Relaxed structures: Fm-3m Au(111) on R3m MoS2(0001)

9 cells of Au(111) on 7 of MoS2(0001), with [01-1] along [41-50]; the film is strained by −3.6% and −3.6% in the plane and +4.8% along its normal. The learned potential PET-MAD placed the film on the substrate, for up to three pairs of terminations. DFT then relaxed up to 6 Å on each side of the interface, with the rest of the substrate held and the rest of the film rigid, and the same atoms of each slab alone.

The interface (Au45Mo28S56), relaxed in r2SCAN+rVV10:
129
Lattice="-1.5888 8.2555 0 -6.3551 -5.5037 0 0 0 48" pbc="T T F"
S -6.357 -1.825 6.653
S -3.18 -1.825 6.653
S -4.768 0.927 6.653
S -1.591 0.926 6.653
S -6.357 3.678 6.653
S -3.18 3.678 6.653
S -1.591 6.43 6.653
Mo -4.769 -2.743 8.208
Mo -6.358 0.008 8.208
Mo -3.18 0.008 8.208
Mo -0.003 0.009 8.208
Mo -4.769 2.76 8.208
Mo -1.591 2.76 8.208
Mo -3.18 5.512 8.208
S -6.357 -1.824 9.761
S -3.18 -1.824 9.761
S -4.768 0.928 9.761
S -1.591 0.928 9.761
S -6.357 3.679 9.761
S -3.179 3.679 9.761
S -1.591 6.431 9.761
S -4.766 -2.752 12.796
S -6.355 0 12.796
S -3.178 0 12.796
S 0 0 12.796
S -4.766 2.752 12.796
S -1.589 2.752 12.796
S -3.178 5.504 12.796
Mo -6.355 -3.669 14.351
Mo -4.766 -0.917 14.351
Mo -1.589 -0.917 14.351
Mo -6.355 1.835 14.351
Mo -3.178 1.835 14.351
Mo -4.766 4.586 14.351
Mo -1.589 4.586 14.351
S -4.766 -2.752 15.906
S -6.355 0 15.906
S -3.178 0 15.906
S 0 0 15.906
S -4.766 2.752 15.906
S -1.589 2.752 15.906
S -3.178 5.504 15.906
S -6.355 -3.669 18.999
S -4.766 -0.917 18.999
S -1.589 -0.917 18.999
S -6.355 1.835 18.999
S -3.178 1.835 18.999
S -4.766 4.586 18.999
S -1.589 4.586 18.999
Mo -6.355 -1.835 20.553
Mo -3.178 -1.835 20.553
Mo -4.766 0.917 20.553
Mo -1.589 0.917 20.553
Mo -6.355 3.669 20.553
Mo -3.178 3.669 20.553
Mo -1.589 6.421 20.553
S -6.355 -3.669 22.109
S -4.766 -0.917 22.109
S -1.589 -0.917 22.109
S -6.355 1.835 22.109
S -3.178 1.835 22.109
S -4.766 4.586 22.109
S -1.589 4.586 22.109
S -6.353 -1.852 25.176
S -3.175 -1.851 25.178
S -4.763 0.901 25.178
S -1.589 0.9 25.178
S -6.354 3.653 25.179
S -3.177 3.65 25.177
S -1.589 6.406 25.176
Mo -4.764 -2.768 26.732
Mo -6.355 -0.016 26.728
Mo -3.177 -0.018 26.733
Mo -4.767 2.733 26.733
Mo -1.587 2.735 26.73
Mo -3.176 5.484 26.731
Mo -1.589 8.24 26.732
S -3.171 -1.858 28.288
S -6.349 -1.845 28.286
S -4.773 0.9 28.288
S -1.586 0.904 28.286
S -3.176 3.646 28.287
S -6.355 3.657 28.291
S -1.588 6.404 28.285
Au -5.357 -1.62 31.234
Au -5.875 1.134 31.239
Au -3.755 2.979 31.23
Au -6.415 3.877 31.167
Au -4.301 5.725 31.222
Au -3.237 0.222 31.28
Au -1.115 2.041 31.26
Au -1.64 4.802 31.266
Au -2.179 7.543 31.26
Au -5.851 -3.087 33.735
Au -6.912 2.424 33.731
Au -4.8 4.255 33.721
Au -3.74 -1.251 33.755
Au -6.383 -0.329 33.754
Au -1.617 0.585 33.766
Au -4.266 1.51 33.755
Au -2.147 3.338 33.758
Au -2.682 6.088 33.755
Au -6.343 -4.506 36.228
Au -4.225 -2.672 36.228
Au -6.873 -1.754 36.228
Au -2.106 -0.837 36.228
Au -4.754 0.08 36.228
Au -7.402 0.997 36.228
Au -2.636 1.915 36.228
Au -5.284 2.832 36.228
Au -3.166 4.667 36.228
Au -5.28 -1.451 38.727
Au -3.162 0.384 38.727
Au -5.81 1.301 38.727
Au -1.044 2.218 38.727
Au -3.692 3.135 38.727
Au -6.34 4.053 38.727
Au -1.573 4.97 38.727
Au -4.221 5.887 38.727
Au -2.103 7.722 38.727
Au -5.812 -2.978 41.29
Au -3.694 -1.143 41.29
Au -6.342 -0.226 41.29
Au -1.576 0.691 41.29
Au -4.224 1.608 41.29
Au -6.872 2.526 41.29
Au -2.105 3.443 41.29
Au -4.753 4.36 41.29
Au -2.635 6.195 41.29

The strained slab of Fm-3m Au(111) alone (Au45), relaxed in r2SCAN+rVV10:
45
Lattice="-1.5888 8.2555 0 -6.3551 -5.5037 0 0 0 24" pbc="T T F"
Au -5.353 -1.661 7.014
Au -3.235 0.173 7.014
Au -5.882 1.091 7.014
Au -1.116 2.008 7.015
Au -3.764 2.925 7.015
Au -6.412 3.843 7.015
Au -1.646 4.76 7.014
Au -4.294 5.677 7.014
Au -2.175 7.512 7.014
Au -5.87 -3.16 9.523
Au -3.752 -1.326 9.523
Au -6.399 -0.409 9.522
Au -1.633 0.509 9.523
Au -4.281 1.426 9.523
Au -6.929 2.343 9.522
Au -2.163 3.261 9.523
Au -4.811 4.178 9.523
Au -2.692 6.012 9.522
Au -6.379 -4.643 12.006
Au -4.26 -2.808 12.006
Au -6.908 -1.891 12.006
Au -2.142 -0.974 12.006
Au -4.79 -0.056 12.006
Au -7.438 0.861 12.006
Au -2.672 1.778 12.006
Au -5.32 2.695 12.006
Au -3.201 4.53 12.006
Au -5.316 -1.588 14.505
Au -3.198 0.247 14.505
Au -5.846 1.164 14.505
Au -1.079 2.082 14.505
Au -3.728 2.999 14.505
Au -6.375 3.916 14.505
Au -1.609 4.833 14.505
Au -4.257 5.751 14.505
Au -2.139 7.585 14.505
Au -5.848 -3.114 17.068
Au -3.73 -1.28 17.068
Au -6.378 -0.363 17.068
Au -1.611 0.555 17.068
Au -4.259 1.472 17.068
Au -6.907 2.389 17.068
Au -2.141 3.307 17.068
Au -4.789 4.224 17.068
Au -2.671 6.058 17.068
